Relaxed structures from a DFT study of a free-standing (001) film of 6 cation layers cut from monoclinic (P21/c) HfO2; 2×1 cell, bare, doped with 2 Al for Hf and 1 O vacancy per 53 Å² cell

They can include metastable forms, forms that only their symmetry keeps from distorting, and reference structures, such as a clean host or a free molecule. Many lattices were held, and may come from another functional. Learned potentials proposed many of the starting structures, and made any amorphous part.

A film (2 Al, 22 Hf and 47 O atoms), relaxed in r2SCAN+rVV10:
71
Lattice="10.1736 0 0 0 5.1829 0 0 0 29.2" pbc="T T F"
O 4.005 1.51 7.006
O 9.093 1.508 7.003
O 1.237 4.16 7.324
O 6.319 4.162 7.321
Hf 2.78 0.237 7.913
Hf 7.865 0.237 7.91
Hf 0.057 2.771 8.143
Hf 5.143 2.773 8.144
O 1.539 1.533 8.671
O 6.625 1.535 8.669
O 8.657 3.877 9.049
O 3.569 3.877 9.059
O 3.913 1.216 9.576
O 8.999 1.216 9.573
O 0.803 3.538 10.05
O 5.894 3.546 10.045
Hf 2.443 2.367 10.477
Hf 7.53 2.37 10.472
Hf 4.693 4.95 10.849
Hf 9.783 4.953 10.845
O 1.227 0.96 11.26
O 6.305 0.969 11.263
O 3.123 3.866 11.799
O 8.214 3.869 11.785
O 3.566 1.332 12.149
O 8.653 1.332 12.143
O 0.382 4.229 12.695
O 5.473 4.212 12.69
Hf 2.03 0.223 13.093
Hf 7.111 0.223 13.082
Hf 4.247 2.814 13.492
Hf 9.349 2.809 13.482
O 0.825 1.645 13.866
O 5.87 1.611 13.89
O 7.787 3.907 14.43
O 2.702 3.919 14.466
O 3.158 1.273 14.77
O 8.22 1.261 14.754
O 5.068 3.591 15.292
O 10.151 3.575 15.285
Hf 1.611 2.389 15.716
Hf 6.671 2.367 15.714
Hf 8.88 4.926 16.087
Hf 3.856 4.974 16.132
O 0.313 1.006 16.459
O 5.438 1.018 16.588
O 7.393 3.806 17.04
O 2.289 3.9 17.095
O 7.792 1.243 17.414
O 2.667 1.421 17.416
O 9.813 4.047 17.844
O 4.722 4.128 17.86
Hf 1.158 0.198 18.21
Hf 6.212 0.222 18.42
Hf 8.556 2.72 18.693
Hf 3.349 3.015 18.885
O 9.992 1.299 19.214
O 4.74 1.464 19.287
O 7.182 3.946 19.565
O 2.38 4.667 19.653
O 7.294 1.307 20.1
O 2.224 1.908 20.346
O 9.613 3.419 20.505
O 4.565 4.023 20.453
Al 3.702 0.506 20.579
Al 0.457 1.953 20.783
Hf 5.896 2.654 21.089
Hf 8.374 4.89 21.157
O 4.663 1.343 21.831
O 9.781 0.888 21.866
O 7.13 3.785 22.197

A film (2 Al, 22 Hf and 47 O atoms), relaxed in r2SCAN+rVV10:
71
Lattice="10.1736 0 0 0 5.1829 0 0 0 29.2" pbc="T T F"
O 4.003 1.466 7.009
O 9.093 1.464 7.009
O 1.226 4.119 7.348
O 6.312 4.12 7.336
Hf 2.781 0.191 7.92
Hf 7.866 0.19 7.915
Hf 0.051 2.72 8.159
Hf 5.138 2.724 8.154
O 1.547 1.495 8.672
O 6.631 1.494 8.667
O 3.561 3.827 9.069
O 8.648 3.825 9.06
O 3.917 1.165 9.577
O 9.002 1.161 9.575
O 0.783 3.467 10.086
O 5.881 3.484 10.065
Hf 2.446 2.317 10.482
Hf 7.532 2.323 10.474
Hf 4.691 4.904 10.858
Hf 9.778 4.907 10.862
O 1.242 0.888 11.25
O 6.316 0.906 11.254
O 3.114 3.821 11.808
O 8.205 3.821 11.795
O 3.572 1.292 12.147
O 8.656 1.29 12.138
O 5.454 4.189 12.715
O 0.35 4.221 12.751
Hf 2.035 0.175 13.095
Hf 7.114 0.177 13.083
Hf 4.238 2.77 13.501
Hf 9.34 2.754 13.494
O 0.848 1.633 13.838
O 5.889 1.596 13.87
O 7.781 3.867 14.438
O 2.685 3.872 14.47
O 8.236 1.215 14.737
O 3.164 1.222 14.761
O 5.045 3.529 15.324
O 10.081 3.408 15.375
Hf 1.594 2.295 15.725
Hf 6.687 2.343 15.691
Hf 3.821 4.922 16.126
Hf 8.909 4.903 16.098
O 0.455 0.786 16.416
O 5.424 0.982 16.545
O 7.335 3.813 17.047
O 2.29 3.807 17.084
O 2.712 1.283 17.425
O 7.799 1.264 17.356
O 4.638 4.154 17.938
O 9.683 4.179 17.917
Hf 6.225 0.235 18.34
Hf 1.193 0.051 18.357
Hf 8.482 2.757 18.695
Hf 3.326 2.813 18.778
O 10.122 1.512 18.964
O 4.845 1.465 19.328
O 1.698 3.621 19.633
O 7.073 4.017 19.582
O 2.342 1.194 20.132
O 7.348 1.4 20.051
Al 0.629 2.192 20.495
O 9.443 3.457 20.487
O 4.34 4.013 20.53
Al 3.948 0.556 20.722
Hf 5.942 2.836 21.083
Hf 8.421 5.041 21.113
O 9.933 1.029 21.575
O 4.847 1.442 21.917
O 7.105 3.988 22.191

A film (2 Al, 22 Hf and 47 O atoms), relaxed in r2SCAN+rVV10:
71
Lattice="10.1736 0 0 0 5.1829 0 0 0 29.1" pbc="T T F"
O 4.065 1.538 6.993
O 9.149 1.54 6.988
O 1.292 4.192 7.315
O 6.379 4.19 7.305
Hf 2.838 0.266 7.901
Hf 7.923 0.266 7.894
Hf 0.114 2.799 8.131
Hf 5.202 2.803 8.13
O 1.6 1.566 8.656
O 6.682 1.561 8.657
O 3.627 3.904 9.041
O 8.714 3.905 9.034
O 3.971 1.243 9.566
O 9.058 1.242 9.556
O 0.856 3.561 10.044
O 5.953 3.579 10.031
Hf 2.503 2.398 10.464
Hf 7.589 2.401 10.456
Hf 4.755 4.981 10.837
Hf 9.841 4.983 10.833
O 1.289 0.984 11.241
O 6.361 1.006 11.257
O 3.184 3.903 11.775
O 8.27 3.9 11.768
O 3.625 1.371 12.146
O 8.712 1.363 12.118
O 5.532 4.243 12.683
O 0.431 4.268 12.699
Hf 2.091 0.25 13.076
Hf 7.173 0.255 13.071
Hf 9.403 2.829 13.464
Hf 4.303 2.852 13.49
O 5.926 1.638 13.896
O 0.882 1.67 13.851
O 7.851 3.933 14.409
O 2.762 3.957 14.422
O 8.299 1.284 14.715
O 3.209 1.317 14.78
O 0.001 3.529 15.317
O 5.129 3.643 15.305
Hf 1.632 2.372 15.719
Hf 6.756 2.424 15.684
Hf 3.891 5.014 16.111
Hf 8.97 4.97 16.086
O 0.479 0.912 16.494
O 5.438 1.15 16.615
O 2.398 3.845 17.001
O 7.418 3.904 17.011
O 7.872 1.34 17.292
O 2.776 1.271 17.499
O 9.772 4.151 17.898
O 4.702 4.286 17.948
Hf 1.225 0.088 18.375
Hf 6.332 0.332 18.355
Hf 8.567 2.738 18.702
Hf 3.573 2.804 18.652
O 10.153 1.492 19.109
O 5.164 1.731 19.412
O 1.868 3.53 19.471
O 6.949 3.871 19.492
O 7.542 1.17 19.912
O 2.068 0.703 20.392
O 9.331 3.473 20.531
Al 5.8 3.035 20.624
O 4.159 3.703 20.59
Al 2.546 4.276 20.998
Hf 0.577 2.038 21.083
Hf 8.108 4.872 21.219
O 9.51 0.843 22.031
O 6.695 3.71 21.983
O 1.658 3.316 22.112

A film (2 Al, 22 Hf and 47 O atoms), relaxed in r2SCAN+rVV10:
71
Lattice="10.1736 0 0 0 5.1829 0 0 0 29" pbc="T T F"
O 4.141 1.7 7.002
O 9.23 1.698 7.003
O 1.367 4.352 7.332
O 6.455 4.351 7.319
Hf 2.916 0.427 7.911
Hf 8.002 0.424 7.908
Hf 0.189 2.959 8.147
Hf 5.28 2.96 8.141
O 1.677 1.726 8.669
O 6.765 1.725 8.665
O 8.79 4.065 9.049
O 3.704 4.065 9.054
O 4.051 1.402 9.572
O 9.137 1.403 9.574
O 6.027 3.729 10.046
O 0.932 3.72 10.066
Hf 2.582 2.558 10.474
Hf 7.668 2.56 10.471
Hf 4.827 5.136 10.846
Hf 9.924 5.149 10.852
O 1.375 1.143 11.257
O 6.445 1.152 11.256
O 3.259 4.052 11.793
O 8.352 4.062 11.783
O 3.71 1.511 12.146
O 8.79 1.535 12.148
O 5.611 4.397 12.693
O 0.497 4.462 12.731
Hf 2.168 0.427 13.103
Hf 7.255 0.405 13.076
Hf 4.397 2.984 13.479
Hf 9.474 3.016 13.494
O 0.986 1.896 13.845
O 6.025 1.789 13.887
O 2.848 4.092 14.436
O 7.919 4.117 14.434
O 3.288 1.434 14.787
O 8.376 1.476 14.761
O 5.173 3.694 15.302
O 0.081 3.759 15.339
Hf 6.796 2.516 15.731
Hf 1.766 2.637 15.7
Hf 3.976 5.098 16.144
Hf 9.016 5.177 16.101
O 0.527 1.207 16.43
O 5.617 1.071 16.567
O 7.48 4.044 16.991
O 2.345 4.168 17.022
O 7.91 1.463 17.442
O 3.028 1.578 17.488
O 4.898 4.13 17.876
O 9.847 4.445 17.943
Al 6.351 0.145 18.073
Hf 1.328 0.427 18.162
Al 4.249 2.577 18.448
Hf 8.612 3.009 18.624
O 0.206 1.943 19.011
O 5.488 1.433 19.143
O 7.304 4.506 19.426
O 3.521 2.89 20.038
O 1.481 0.032 20.156
O 8.57 2.591 20.63
Hf 0.065 1.494 21.034
Hf 5.103 1.572 21.182
Hf 2.585 4.05 21.297
Hf 7.482 4.272 21.409
O 5.749 3.295 21.825
O 9.297 5.163 21.805
O 3.649 0.394 21.921
O 6.629 0.728 21.939
O 1.278 2.727 21.998

A film (2 Al, 22 Hf and 47 O atoms), relaxed in r2SCAN+rVV10:
71
Lattice="10.1736 0 0 0 5.1829 0 0 0 29" pbc="T T F"
O 3.801 1.3 6.99
O 8.884 1.303 7.018
O 1.021 3.958 7.32
O 6.128 3.95 7.308
Hf 2.572 0.033 7.9
Hf 7.658 0.028 7.92
Hf 4.943 2.565 8.128
Hf 10.021 2.571 8.149
O 1.332 1.331 8.664
O 6.415 1.322 8.674
O 3.37 3.673 9.031
O 8.45 3.672 9.066
O 3.707 1.014 9.559
O 8.788 1.01 9.596
O 5.696 3.344 10.023
O 0.598 3.339 10.051
Hf 2.235 2.159 10.463
Hf 7.321 2.167 10.486
Hf 4.502 4.75 10.824
Hf 9.569 4.74 10.859
O 1.008 0.759 11.257
O 6.11 0.763 11.263
O 2.928 3.668 11.762
O 8.006 3.658 11.81
O 3.356 1.13 12.127
O 8.444 1.124 12.189
O 5.287 4 12.65
O 0.177 4.01 12.71
Hf 1.821 0.02 13.076
Hf 6.908 0.013 13.105
Hf 4.037 2.626 13.448
Hf 9.142 2.605 13.524
O 0.606 1.418 13.889
O 5.661 1.405 13.859
O 2.515 3.734 14.403
O 7.59 3.719 14.474
O 2.958 1.108 14.748
O 8.012 1.044 14.852
O 4.908 3.455 15.212
O 9.944 3.325 15.341
Hf 1.374 2.135 15.732
Hf 6.463 2.206 15.67
Hf 3.676 4.815 16.054
Hf 8.688 4.685 16.232
O 0.163 0.7 16.538
O 5.216 0.945 16.576
O 2.211 3.638 16.964
O 7.45 3.246 17.122
O 2.528 1.108 17.424
O 7.6 0.747 17.704
O 4.733 4.057 17.756
O 9.671 3.772 17.971
Al 5.887 0.221 18.198
Al 8.564 2.315 18.303
Hf 0.974 5.038 18.372
Hf 3.498 2.643 18.46
O 9.998 1.406 19.015
O 5.087 1.566 19.096
O 2.592 4.202 19.396
O 5.885 4.669 20.033
O 8.048 2.435 20.071
O 2.979 1.983 20.431
O 0.546 4.768 20.543
Hf 4.575 0.885 20.996
Hf 9.519 1.096 20.989
Hf 6.952 3.565 21.207
Hf 2.005 3.594 21.257
O 8.143 5.021 21.825
O 0.546 2.304 21.939
O 5.696 2.18 21.96
O 3.469 4.714 22.01

A film (2 Al, 22 Hf and 47 O atoms), relaxed in r2SCAN+rVV10:
71
Lattice="10.1736 0 0 0 5.1829 0 0 0 29.1" pbc="T T F"
O 4.209 1.715 7.021
O 9.287 1.722 7.045
O 6.531 4.364 7.348
O 1.417 4.379 7.363
Hf 2.978 0.448 7.93
Hf 8.065 0.442 7.949
Hf 0.248 2.983 8.185
Hf 5.346 2.977 8.164
O 6.823 1.736 8.706
O 1.742 1.752 8.689
O 3.772 4.085 9.059
O 8.849 4.084 9.101
O 4.114 1.424 9.59
O 9.198 1.421 9.618
O 0.991 3.739 10.101
O 6.093 3.749 10.071
Hf 2.644 2.576 10.493
Hf 7.73 2.579 10.513
Hf 4.9 5.163 10.863
Hf 9.975 5.16 10.896
O 1.428 1.162 11.281
O 6.513 1.177 11.297
O 3.335 4.076 11.784
O 8.405 4.073 11.845
O 3.771 1.535 12.162
O 8.855 1.541 12.196
O 5.675 4.438 12.715
O 0.557 4.465 12.772
Hf 2.223 0.448 13.115
Hf 7.318 0.429 13.129
Hf 4.468 3.013 13.48
Hf 9.536 3.017 13.547
O 1.027 1.882 13.898
O 6.119 1.852 13.904
O 2.934 4.11 14.392
O 7.964 4.135 14.525
O 3.346 1.484 14.792
O 8.439 1.48 14.823
O 5.265 3.767 15.302
O 0.102 3.713 15.397
Hf 6.896 2.613 15.742
Hf 1.81 2.613 15.776
Hf 3.991 5.137 16.071
Hf 9.149 0.005 16.195
O 0.593 1.173 16.529
O 5.66 1.165 16.477
O 2.331 4.296 16.826
O 7.63 4.015 17.226
O 8.056 1.524 17.496
O 2.954 1.716 17.562
O 4.867 4.235 17.831
O 9.941 4.362 18.024
Hf 6.367 0.328 18.173
Hf 1.431 0.324 18.362
Al 8.997 2.873 18.365
Al 3.88 2.893 18.66
O 0.196 1.89 19.019
O 5.364 1.871 19.09
O 2.799 4.243 19.25
O 8.4 2.879 20.106
O 6.323 5.019 20.223
O 1.08 0.136 20.547
O 3.403 2.315 20.51
Hf 9.955 1.534 20.989
Hf 4.999 1.3 21.069
Hf 2.411 3.961 21.202
Hf 7.426 3.948 21.398
O 8.628 0.264 21.886
O 0.883 2.809 21.95
O 3.902 5.058 21.948
O 6.162 2.55 22.079

A film (2 Al, 22 Hf and 47 O atoms), relaxed in r2SCAN+rVV10:
71
Lattice="10.1736 0 0 0 5.1829 0 0 0 29.1" pbc="T T F"
O 4.17 1.66 7.017
O 9.264 1.7 6.993
O 6.516 4.318 7.256
O 1.389 4.373 7.316
Hf 2.922 0.435 7.945
Hf 8.038 0.407 7.875
Hf 0.22 2.974 8.131
Hf 5.33 2.953 8.092
O 6.774 1.677 8.641
O 1.705 1.766 8.681
O 3.767 4.055 9.017
O 8.815 4.062 9.029
O 4.034 1.4 9.64
O 9.159 1.4 9.563
O 6.083 3.706 9.967
O 0.97 3.783 10.03
Hf 7.686 2.516 10.457
Hf 2.602 2.628 10.506
Hf 4.894 5.088 10.784
Hf 9.937 5.155 10.847
O 6.476 1.099 11.226
O 1.343 1.232 11.242
O 8.401 4.005 11.747
O 3.201 4.276 11.684
O 8.799 1.453 12.161
O 3.682 1.814 12.307
O 5.615 4.251 12.592
O 0.529 4.429 12.752
Hf 7.264 0.269 13.049
Hf 2.221 0.426 12.978
Al 4.773 2.863 13.307
Hf 9.503 2.935 13.473
O 5.999 1.684 13.741
O 1.073 1.89 13.794
O 7.839 3.895 14.352
O 8.189 1.21 14.785
O 2.871 0.445 14.906
O 4.596 3.335 15.033
O 10.142 3.412 15.372
Hf 6.484 2.177 15.669
Hf 1.59 2.054 15.774
Al 3.88 4.657 16.118
Hf 8.811 4.794 16.076
O 5.316 0.699 16.334
O 0.25 0.826 16.501
O 2.353 3.662 16.832
O 7.274 3.644 16.937
O 2.608 1.119 17.445
O 7.654 1.113 17.358
O 4.637 3.922 17.687
O 9.619 4.019 17.891
Hf 1.081 0.02 18.319
Hf 6.133 5.18 18.251
Hf 3.374 2.638 18.582
Hf 8.415 2.598 18.659
O 4.949 1.394 19.067
O 10.019 1.4 19.121
O 1.88 3.714 19.494
O 6.953 3.767 19.527
O 2.148 1.042 20.124
O 7.28 1.11 20.096
O 4.282 3.49 20.368
O 9.32 3.438 20.469
Hf 0.611 2.176 21.006
Hf 5.71 2.205 20.969
Hf 3.014 4.728 21.204
Hf 8.075 4.744 21.215
O 4.524 0.835 21.805
O 9.595 0.813 21.847
O 1.787 3.453 22.097
O 6.828 3.48 22.107

A film (2 Al, 22 Hf and 47 O atoms), relaxed in r2SCAN+rVV10:
71
Lattice="10.1736 0 0 0 5.1829 0 0 0 29.2" pbc="T T F"
O 4.127 1.746 7.037
O 9.233 1.808 7.001
O 6.529 4.395 7.193
O 1.383 4.475 7.263
Hf 8.003 0.51 7.863
Hf 2.872 0.541 7.97
Hf 5.321 3.064 8.047
Hf 0.206 3.105 8.102
O 6.697 1.73 8.657
O 1.637 1.863 8.724
O 3.782 4.162 8.966
O 8.816 4.187 9.001
O 9.084 1.514 9.579
O 3.962 1.507 9.697
O 6.099 3.831 9.893
O 0.997 3.996 9.947
Hf 7.609 2.585 10.476
Hf 2.541 2.761 10.532
Hf 4.876 5.159 10.747
Hf 9.889 0.072 10.814
O 6.41 1.195 11.286
O 1.175 1.486 11.321
O 3.15 4.474 11.569
O 8.394 4.066 11.711
O 8.747 1.498 12.212
O 3.58 2.005 12.394
O 5.634 4.203 12.531
O 0.533 4.438 12.67
Hf 2.145 0.544 12.949
Hf 7.26 0.26 13.064
Al 4.843 2.849 13.351
Hf 9.552 2.973 13.458
O 5.963 1.565 13.828
O 1.022 1.838 14.097
O 7.89 3.912 14.349
O 2.967 5.166 14.601
O 8.214 1.231 14.85
O 4.908 3.303 15.102
O 10.142 3.577 15.371
Hf 6.552 2.169 15.741
Al 1.088 2.293 15.848
Hf 8.844 4.882 16.136
Hf 3.786 4.598 16.251
O 5.398 0.703 16.529
O 0.297 0.94 16.669
O 2.351 3.136 16.805
O 7.358 3.644 16.987
O 7.711 1.076 17.489
O 2.781 0.668 17.632
O 4.756 3.655 17.878
O 9.695 3.947 17.913
Hf 6.216 5.07 18.385
Hf 1.054 5.166 18.453
Hf 3.39 2.38 18.667
Hf 8.496 2.557 18.723
O 4.934 1.145 19.253
O 10.004 1.311 19.307
O 1.968 3.634 19.502
O 7.02 3.627 19.621
O 2.148 0.979 20.234
O 7.287 0.953 20.199
O 4.294 3.278 20.476
O 9.407 3.412 20.542
Hf 5.724 2.036 21.097
Hf 0.609 2.077 21.153
Hf 3.058 4.599 21.23
Hf 8.101 4.631 21.337
O 4.547 0.666 21.937
O 9.575 0.747 22.008
O 6.871 3.332 22.199
O 1.803 3.395 22.163

A film (2 Al, 22 Hf and 47 O atoms), relaxed in r2SCAN+rVV10:
71
Lattice="10.1736 0 0 0 5.1829 0 0 0 29.1" pbc="T T F"
O 4.139 1.815 6.994
O 9.245 1.803 6.992
O 1.42 4.438 7.238
O 6.495 4.474 7.234
Hf 2.91 0.54 7.885
Hf 7.993 0.559 7.896
Hf 0.222 3.088 8.085
Hf 5.308 3.11 8.078
O 1.63 1.782 8.711
O 6.74 1.843 8.683
O 3.751 4.206 8.969
O 8.858 4.205 8.951
O 4.034 1.545 9.588
O 9.107 1.559 9.598
O 6.083 3.943 9.928
O 1.012 3.92 9.958
Hf 2.558 2.663 10.474
Hf 7.665 2.745 10.478
Hf 4.877 0.1 10.798
Hf 9.968 0.098 10.779
O 6.432 1.373 11.315
O 1.268 1.385 11.382
O 8.317 4.39 11.578
O 3.348 4.164 11.669
O 3.629 1.57 12.18
O 8.793 1.855 12.244
O 0.518 4.425 12.645
O 5.771 4.393 12.584
Hf 7.369 0.483 13.01
Hf 2.086 0.494 13.134
Al 9.732 3.027 13.272
Hf 4.468 3.084 13.326
O 5.868 1.66 13.848
O 0.779 2.013 14.094
O 2.882 4.057 14.195
O 8.599 3.911 14.353
O 2.983 1.223 14.934
O 8.028 1.167 14.884
O 5.151 3.618 15.21
Al 1.565 1.959 15.733
Hf 6.453 2.149 15.751
Hf 3.646 4.721 16.034
Hf 8.794 4.912 16.087
O 0.393 0.726 16.403
O 5.263 0.807 16.57
O 2.185 3.315 16.776
O 7.318 3.641 16.944
O 7.672 1.029 17.434
O 2.675 0.788 17.534
O 9.733 3.791 17.636
O 4.57 3.799 17.792
Hf 1.042 5.061 18.31
Hf 6.1 5.076 18.32
Hf 3.344 2.435 18.604
Hf 8.45 2.556 18.603
O 9.977 1.254 19.095
O 4.881 1.215 19.205
O 1.889 3.592 19.477
O 6.965 3.623 19.521
O 2.114 0.94 20.149
O 7.218 0.954 20.134
O 9.382 3.418 20.344
O 4.255 3.333 20.422
Hf 0.594 2.081 20.986
Hf 5.674 2.054 21.037
Hf 2.998 4.612 21.207
Hf 8.078 4.627 21.205
O 9.561 0.746 21.837
O 4.48 0.699 21.889
O 6.862 3.349 22.108
O 1.735 3.363 22.09

A film (2 Al, 22 Hf and 47 O atoms), relaxed in r2SCAN+rVV10:
71
Lattice="10.1736 0 0 0 5.1829 0 0 0 29.1" pbc="T T F"
O 4.124 2.312 7.002
O 9.192 2.278 7.063
O 6.589 4.91 7.123
O 1.497 4.848 7.174
Hf 2.901 1.03 7.874
Hf 7.95 1.033 7.95
Hf 0.263 3.575 8.044
Hf 5.365 3.624 7.994
O 1.47 2.099 8.776
O 6.579 2.212 8.788
O 3.887 4.753 8.835
O 8.964 4.726 8.876
O 3.851 1.967 9.644
O 8.92 1.972 9.745
O 6.176 4.484 9.804
O 1.033 4.31 9.917
Hf 2.319 2.869 10.596
Hf 7.444 3.078 10.619
Hf 9.856 0.406 10.728
Hf 4.796 0.456 10.714
O 6.087 1.901 11.529
O 1.093 1.626 11.562
O 3.334 4.399 11.555
O 8.262 4.73 11.558
O 3.511 1.727 12.2
O 8.533 2.155 12.368
O 5.799 4.627 12.395
O 0.502 4.499 12.535
Hf 2.166 0.372 13.012
Hf 7.277 0.712 13.176
Hf 4.682 3.165 13.164
Al 9.524 3.342 13.285
O 3.023 3.969 14.038
O 5.648 1.649 14.087
O 8.393 4.365 14.18
O 0.284 2.426 14.425
O 2.498 1.002 14.925
O 5.29 3.925 15.026
O 7.823 1.354 15.125
Al 8.491 5.043 15.839
Hf 3.639 4.732 15.915
Hf 6.254 2.354 15.976
Hf 1.05 1.906 16.094
O 10.067 0.251 16.583
O 4.813 1.071 16.72
O 2.38 3.366 16.781
O 7.441 3.939 16.755
O 2.347 0.724 17.542
O 4.905 3.553 17.544
O 7.28 1.236 17.603
O 10.108 2.921 17.631
Hf 3.706 2.12 18.378
Hf 1.08 4.544 18.369
Hf 6.298 4.821 18.379
Hf 8.71 2.047 18.723
O 9.796 0.452 19.346
O 4.792 0.669 19.315
O 2.175 3.108 19.35
O 7.352 3.415 19.379
O 1.96 0.265 20.249
O 4.532 2.972 20.244
O 7.183 0.567 20.284
O 9.561 2.856 20.488
Hf 5.608 1.523 21.134
Hf 3.084 4.037 21.127
Hf 0.616 1.425 21.192
Hf 8.168 4.159 21.194
O 4.389 0.217 21.977
O 6.868 2.928 22.018
O 9.548 0.202 22.098
O 1.918 2.733 22.054
